Relaxed structures: Fm-3m Al(110) on Pm-3m LiTl(110)

3 cells of Al(110) on 2 of LiTl(110), with [1-1-2] along [1-10]; the film is strained by −0.4% and −0.4% in the plane and +0.6% along its normal. The learned potential PET-MAD placed the film on the substrate, for up to three pairs of terminations. DFT then relaxed up to 6 Å on each side of the interface, with the rest of the substrate held and the rest of the film rigid, and the same atoms of each slab alone.

The interface (27 Al, 10 Li and 10 Tl atoms), relaxed in r2SCAN+rVV10:
47
Lattice="0 4.8504 0 -6.8595 0 0 0 0 38.4" pbc="T T F"
Li -3.442 0.001 7.612
Li -0.012 0.001 7.612
Tl -5.156 2.427 7.723
Tl -1.726 2.427 7.723
Tl -5.153 0.004 9.989
Tl -1.723 0.004 9.989
Li -3.436 2.429 10.177
Li -0.007 2.429 10.177
Li -3.43 0 12.477
Li 0 0 12.477
Tl -5.145 2.425 12.477
Tl -1.715 2.425 12.477
Li -3.434 2.44 14.837
Li -0.009 2.436 14.817
Tl -1.781 0.037 14.88
Tl -5.098 4.839 14.876
Li -0.013 0.022 17.095
Tl -5.209 2.412 17.19
Tl -1.678 2.48 17.201
Li -3.45 0.018 17.605
Al -1.163 0.788 19.549
Al -3.458 2.436 19.518
Al -5.754 4.081 19.549
Al -3.459 0.012 20.869
Al -5.747 1.651 20.916
Al -1.172 3.222 20.917
Al -1.175 0.81 22.314
Al -3.46 2.437 22.304
Al -5.745 4.064 22.314
Al -3.461 0.012 23.703
Al -5.753 1.637 23.723
Al -1.169 3.238 23.723
Al -1.176 0.822 25.139
Al -3.463 2.439 25.139
Al -5.749 4.056 25.139
Al -3.46 0.011 26.582
Al -5.747 1.627 26.582
Al -1.174 3.244 26.582
Al -1.171 0.818 27.961
Al -3.458 2.435 27.961
Al -5.744 4.052 27.961
Al -3.457 0.009 29.434
Al -5.744 1.625 29.434
Al -1.171 3.242 29.434
Al -1.167 0.818 30.765
Al -3.454 2.434 30.765
Al -5.74 4.051 30.765

The slab of Pm-3m LiTl(110) alone (10 Li and 10 Tl atoms), relaxed in r2SCAN+rVV10:
20
Lattice="0 4.8504 0 -6.8595 0 0 0 0 23.04" pbc="T T F"
Li -3.442 0.001 6.647
Li -0.012 0.001 6.647
Tl -5.156 2.427 6.758
Tl -1.726 2.427 6.758
Tl -5.153 0.004 9.024
Tl -1.723 0.004 9.024
Li -3.436 2.429 9.212
Li -0.007 2.429 9.212
Li -3.43 0 11.512
Li 0 0 11.512
Tl -5.145 2.425 11.512
Tl -1.715 2.425 11.512
Li -3.429 2.418 13.726
Li 0 2.418 13.724
Tl -5.15 4.846 13.975
Tl -1.721 4.845 13.977
Tl -5.14 2.422 16.046
Tl -1.71 2.422 16.051
Li -3.43 4.848 16.327
Li 0 4.849 16.327

The strained slab of Fm-3m Al(110) alone (27 Al atoms), relaxed in r2SCAN+rVV10:
27
Lattice="0 4.8504 0 -6.8595 0 0 0 0 25.6" pbc="T T F"
Al -1.187 0.828 7.163
Al -3.474 2.445 7.163
Al -5.76 4.062 7.163
Al -3.474 0.02 8.54
Al -5.76 1.637 8.54
Al -1.187 3.254 8.54
Al -1.188 0.83 9.955
Al -3.475 2.447 9.955
Al -5.761 4.064 9.955
Al -3.476 0.023 11.346
Al -5.763 1.64 11.346
Al -1.19 3.257 11.346
Al -1.192 0.834 12.792
Al -3.479 2.45 12.792
Al -5.765 4.067 12.792
Al -3.476 0.022 14.236
Al -5.763 1.639 14.236
Al -1.19 3.256 14.236
Al -1.187 0.83 15.614
Al -3.474 2.447 15.614
Al -5.76 4.064 15.614
Al -3.473 0.02 17.087
Al -5.76 1.637 17.087
Al -1.187 3.254 17.087
Al -1.183 0.829 18.419
Al -3.47 2.446 18.419
Al -5.756 4.063 18.419
